Relaxed structures: Pm-3m CuAu3(100) on P42/nmc HgI2(001)

5 cells of CuAu3(100) on 4 of HgI2(001), with [02-1] along [100]; the film is strained by −1.5% and −1.5% in the plane and +2.4% along its normal. The learned potential PET-MAD placed the film on the substrate, for up to three pairs of terminations. DFT then relaxed up to 6 Å on each side of the interface, with the rest of the substrate held and the rest of the film rigid, and the same atoms of each slab alone.

The interface (45 Au, 15 Cu, 16 Hg and 32 I atoms), relaxed in r2SCAN+rVV10:
108
Lattice="8.8052 0 0 0 8.8052 0 0 0 48" pbc="T T F"
I 2.215 -0.001 6.51
I 6.618 -0.001 6.51
I 2.215 4.402 6.51
I 6.618 4.402 6.51
Hg 0.015 4.395 8.282
Hg 4.417 4.395 8.282
Hg 0.015 8.798 8.282
Hg 4.417 8.798 8.282
I 0.012 2.2 10.047
I 4.414 2.2 10.047
I 0.012 6.602 10.047
I 4.414 6.602 10.047
I 2.201 0 12.694
I 6.604 0 12.694
I 2.201 4.403 12.694
I 6.604 4.403 12.694
Hg 2.201 2.201 14.464
Hg 6.604 2.201 14.464
Hg 2.201 6.604 14.464
Hg 6.604 6.604 14.464
I 0 2.201 16.234
I 4.403 2.201 16.234
I 0 6.604 16.234
I 4.403 6.604 16.234
I 2.201 0 18.98
I 6.604 0 18.98
I 2.201 4.403 18.98
I 6.604 4.403 18.98
Hg 0 0 20.75
Hg 4.403 0 20.75
Hg 0 4.403 20.75
Hg 4.403 4.403 20.75
I 0 2.201 22.52
I 4.403 2.201 22.52
I 0 6.604 22.52
I 4.403 6.604 22.52
I 6.393 4.355 25.731
I 1.994 0.03 25.821
Hg 4.164 2.173 25.93
Hg 8.554 2.205 25.92
I 1.991 4.365 25.906
I 6.391 0.023 25.986
Hg 4.233 6.576 25.973
Hg 8.629 6.623 25.965
I 0.476 1.959 29.229
I 4.716 2.819 29.193
I 7.732 5.932 29.181
I 3.098 6.87 29.277
Au 7.934 0.66 31.229
Au 2.698 2.557 31.21
Au 6.255 4.356 31.217
Au 0.991 6.083 31.222
Au 4.645 7.998 31.235
Cu 5.438 1.704 31.427
Cu 0.102 3.46 31.414
Cu 3.608 5.241 31.413
Cu 1.875 8.715 31.438
Cu 7.116 6.977 31.452
Au 0.987 1.688 33.323
Au 7.156 2.588 33.344
Au 4.499 3.474 33.303
Au 1.864 4.336 33.322
Au 8.031 5.201 33.322
Au 2.744 6.981 33.346
Au 6.27 8.746 33.33
Au 3.612 0.829 33.358
Au 5.372 6.092 33.362
Au 0.121 7.848 33.372
Au 8.022 0.816 35.408
Cu 5.391 1.706 35.391
Au 2.752 2.598 35.412
Cu 0.104 3.446 35.401
Au 6.266 4.338 35.418
Cu 3.624 5.229 35.407
Au 0.973 6.084 35.419
Cu 7.141 6.98 35.396
Au 4.514 7.879 35.411
Cu 1.864 8.745 35.422
Au 3.624 0.821 37.477
Au 0.983 1.702 37.478
Au 7.146 2.582 37.477
Au 4.505 3.463 37.478
Au 1.863 4.343 37.477
Au 8.027 5.224 37.478
Au 5.386 6.104 37.477
Au 2.744 6.986 37.478
Au 0.102 7.865 37.477
Au 6.266 8.746 37.478
Au 8.03 0.818 39.509
Cu 5.387 1.702 39.548
Au 2.746 2.579 39.509
Cu 0.104 3.463 39.548
Au 6.268 4.34 39.509
Cu 3.626 5.224 39.548
Au 0.985 6.101 39.509
Cu 7.148 6.985 39.548
Au 4.507 7.862 39.509
Cu 1.865 8.746 39.548
Au 3.63 0.814 41.542
Au 0.988 1.695 41.542
Au 7.152 2.575 41.542
Au 4.51 3.456 41.542
Au 1.869 4.337 41.542
Au 8.032 5.217 41.542
Au 5.391 6.098 41.542
Au 2.749 6.978 41.542
Au 0.108 7.859 41.542
Au 6.271 8.739 41.542

The strained slab of Pm-3m CuAu3(100) alone (45 Au and 15 Cu atoms), relaxed in r2SCAN+rVV10:
60
Lattice="8.8052 0 0 0 8.8052 0 0 0 24" pbc="T T F"
Au 8.017 0.82 6.878
Au 2.734 2.581 6.878
Au 6.256 4.342 6.878
Au 0.973 6.103 6.878
Au 4.495 7.864 6.878
Cu 5.375 1.701 7.066
Cu 0.092 3.462 7.066
Cu 3.614 5.223 7.066
Cu 7.136 6.984 7.066
Cu 1.853 8.745 7.066
Au 3.613 0.821 8.956
Au 0.972 1.701 8.956
Au 7.135 2.582 8.956
Au 4.494 3.462 8.956
Au 1.852 4.343 8.956
Au 8.016 5.223 8.956
Au 5.375 6.104 8.956
Au 2.733 6.984 8.956
Au 0.091 7.865 8.956
Au 6.255 8.745 8.956
Au 8.015 0.822 11.024
Cu 5.374 1.703 10.997
Au 2.732 2.583 11.024
Cu 0.091 3.464 10.997
Au 6.254 4.344 11.024
Cu 3.613 5.225 10.997
Au 0.971 6.105 11.024
Cu 7.135 6.986 10.997
Au 4.493 7.866 11.024
Cu 1.852 8.747 10.997
Au 3.613 0.822 13.075
Au 0.971 1.704 13.075
Au 7.135 2.583 13.075
Au 4.493 3.465 13.075
Au 1.852 4.345 13.075
Au 8.015 5.226 13.075
Au 5.374 6.106 13.075
Au 2.732 6.987 13.075
Au 0.091 7.867 13.075
Au 6.254 8.748 13.075
Au 8.018 0.82 15.106
Cu 5.375 1.703 15.145
Au 2.735 2.58 15.106
Cu 0.092 3.464 15.145
Au 6.257 4.342 15.106
Cu 3.614 5.225 15.145
Au 0.974 6.103 15.106
Cu 7.136 6.986 15.145
Au 4.496 7.864 15.106
Cu 1.853 8.747 15.145
Au 3.618 0.816 17.139
Au 0.977 1.696 17.139
Au 7.14 2.577 17.139
Au 4.499 3.457 17.139
Au 1.857 4.338 17.139
Au 8.021 5.218 17.139
Au 5.379 6.099 17.139
Au 2.737 6.979 17.139
Au 0.096 7.86 17.139
Au 6.26 8.74 17.139

The interface (45 Au, 15 Cu, 16 Hg and 32 I atoms), relaxed in r2SCAN+rVV10:
108
Lattice="8.8052 0 0 0 8.8052 0 0 0 50.4" pbc="T T F"
I 2.215 -0.001 7.503
I 6.618 -0.001 7.503
I 2.215 4.402 7.503
I 6.618 4.402 7.503
Hg 0.015 4.395 9.274
Hg 4.417 4.395 9.274
Hg 0.015 8.798 9.274
Hg 4.417 8.798 9.274
I 0.012 2.2 11.039
I 4.414 2.2 11.039
I 0.012 6.602 11.039
I 4.414 6.602 11.039
I 2.201 0 13.686
I 6.604 0 13.686
I 2.201 4.403 13.686
I 6.604 4.403 13.686
Hg 2.201 2.201 15.456
Hg 6.604 2.201 15.456
Hg 2.201 6.604 15.456
Hg 6.604 6.604 15.456
I 0 2.201 17.226
I 4.403 2.201 17.226
I 0 6.604 17.226
I 4.403 6.604 17.226
I 2.201 0 19.972
I 6.604 0 19.972
I 2.201 4.403 19.972
I 6.604 4.403 19.972
Hg 0 0 21.742
Hg 4.403 0 21.742
Hg 0 4.403 21.742
Hg 4.403 4.403 21.742
I 0 2.201 23.512
I 4.403 2.201 23.512
I 0 6.604 23.512
I 4.403 6.604 23.512
I 2.076 0.002 26.166
I 2.09 4.412 26.167
I 6.502 4.432 26.159
I 6.495 8.761 26.159
Hg 2.23 2.223 27.928
Hg 6.697 2.201 27.868
Hg 2.665 6.632 27.856
Hg 7.054 6.605 27.9
I 4.42 2.074 29.695
I 4.719 6.5 29.742
I 0.321 6.594 29.747
I -0.001 2.215 29.763
Au 0.14 0.284 32.64
Au 6.317 1.169 32.623
Au 3.656 2.037 32.585
Au 1.026 2.946 32.606
Au 7.171 3.809 32.628
Au 4.541 4.683 32.617
Au 1.911 5.57 32.615
Au 8.047 6.442 32.592
Au 5.417 7.35 32.596
Au 2.763 8.209 32.631
Cu 4.539 0.285 34.586
Au 1.916 1.194 34.637
Cu 8.06 2.047 34.6
Au 5.403 2.921 34.64
Cu 2.777 3.809 34.568
Au 0.137 4.693 34.638
Cu 6.308 5.572 34.571
Au 3.668 6.452 34.642
Cu 1.015 7.334 34.593
Au 7.17 8.187 34.634
Au 0.138 0.288 36.675
Au 6.303 1.163 36.689
Au 3.659 2.048 36.7
Au 1.012 2.931 36.694
Au 7.174 3.809 36.688
Au 4.538 4.689 36.69
Au 1.901 5.569 36.689
Au 8.065 6.448 36.695
Au 5.419 7.329 36.697
Au 2.775 8.212 36.692
Au 1.898 1.167 38.746
Au 5.42 2.928 38.746
Au 0.137 4.689 38.746
Au 3.659 6.45 38.746
Au 7.181 8.211 38.746
Cu 4.535 0.288 38.762
Cu 8.057 2.049 38.762
Cu 2.774 3.81 38.762
Cu 6.296 5.571 38.762
Cu 1.013 7.332 38.762
Au 0.136 0.283 40.812
Au 6.302 1.164 40.81
Au 3.658 2.044 40.812
Au 1.019 2.925 40.81
Au 7.18 3.805 40.812
Au 4.541 4.686 40.81
Au 1.897 5.566 40.812
Au 8.063 6.447 40.81
Au 5.419 7.327 40.812
Au 2.78 8.208 40.81
Cu 4.545 0.284 42.698
Cu 8.067 2.045 42.698
Cu 2.783 3.806 42.698
Cu 6.306 5.567 42.698
Cu 1.022 7.328 42.698
Au 1.903 1.162 42.926
Au 5.425 2.923 42.926
Au 0.142 4.684 42.926
Au 3.664 6.445 42.926
Au 7.186 8.206 42.926

The strained slab of Pm-3m CuAu3(100) alone (45 Au and 15 Cu atoms), relaxed in r2SCAN+rVV10:
60
Lattice="8.8052 0 0 0 8.8052 0 0 0 24" pbc="T T F"
Au 0.136 0.281 6.85
Au 6.299 1.161 6.85
Au 3.658 2.042 6.85
Au 1.016 2.922 6.85
Au 7.18 3.803 6.85
Au 4.538 4.683 6.85
Au 1.897 5.564 6.85
Au 8.06 6.444 6.85
Au 5.419 7.325 6.85
Au 2.777 8.205 6.85
Cu 4.537 0.282 8.812
Cu 8.06 2.043 8.812
Cu 2.776 3.804 8.812
Cu 6.298 5.565 8.812
Cu 1.015 7.326 8.812
Au 1.896 1.162 8.864
Au 5.418 2.923 8.864
Au 0.135 4.684 8.864
Au 3.657 6.445 8.864
Au 7.179 8.206 8.864
Au 0.134 0.284 10.908
Au 6.297 1.164 10.908
Au 3.656 2.045 10.908
Au 1.014 2.925 10.908
Au 7.178 3.806 10.908
Au 4.536 4.686 10.908
Au 1.895 5.567 10.908
Au 8.058 6.447 10.908
Au 5.417 7.328 10.908
Au 2.775 8.208 10.908
Cu 4.532 0.287 12.976
Au 1.895 1.166 12.96
Cu 8.055 2.048 12.976
Au 5.417 2.927 12.96
Cu 2.771 3.809 12.976
Au 0.134 4.688 12.96
Cu 6.293 5.57 12.976
Au 3.656 6.449 12.96
Cu 1.01 7.331 12.976
Au 7.178 8.21 12.96
Au 0.133 0.282 15.027
Au 6.299 1.163 15.024
Au 3.655 2.043 15.027
Au 1.016 2.924 15.024
Au 7.178 3.804 15.027
Au 4.538 4.685 15.024
Au 1.895 5.565 15.027
Au 8.06 6.446 15.024
Au 5.417 7.326 15.027
Au 2.777 8.207 15.024
Cu 4.542 0.283 16.912
Cu 8.064 2.044 16.912
Cu 2.781 3.805 16.912
Cu 6.303 5.566 16.912
Cu 1.02 7.327 16.912
Au 1.9 1.161 17.14
Au 5.422 2.922 17.14
Au 0.139 4.683 17.14
Au 3.661 6.444 17.14
Au 7.183 8.205 17.14
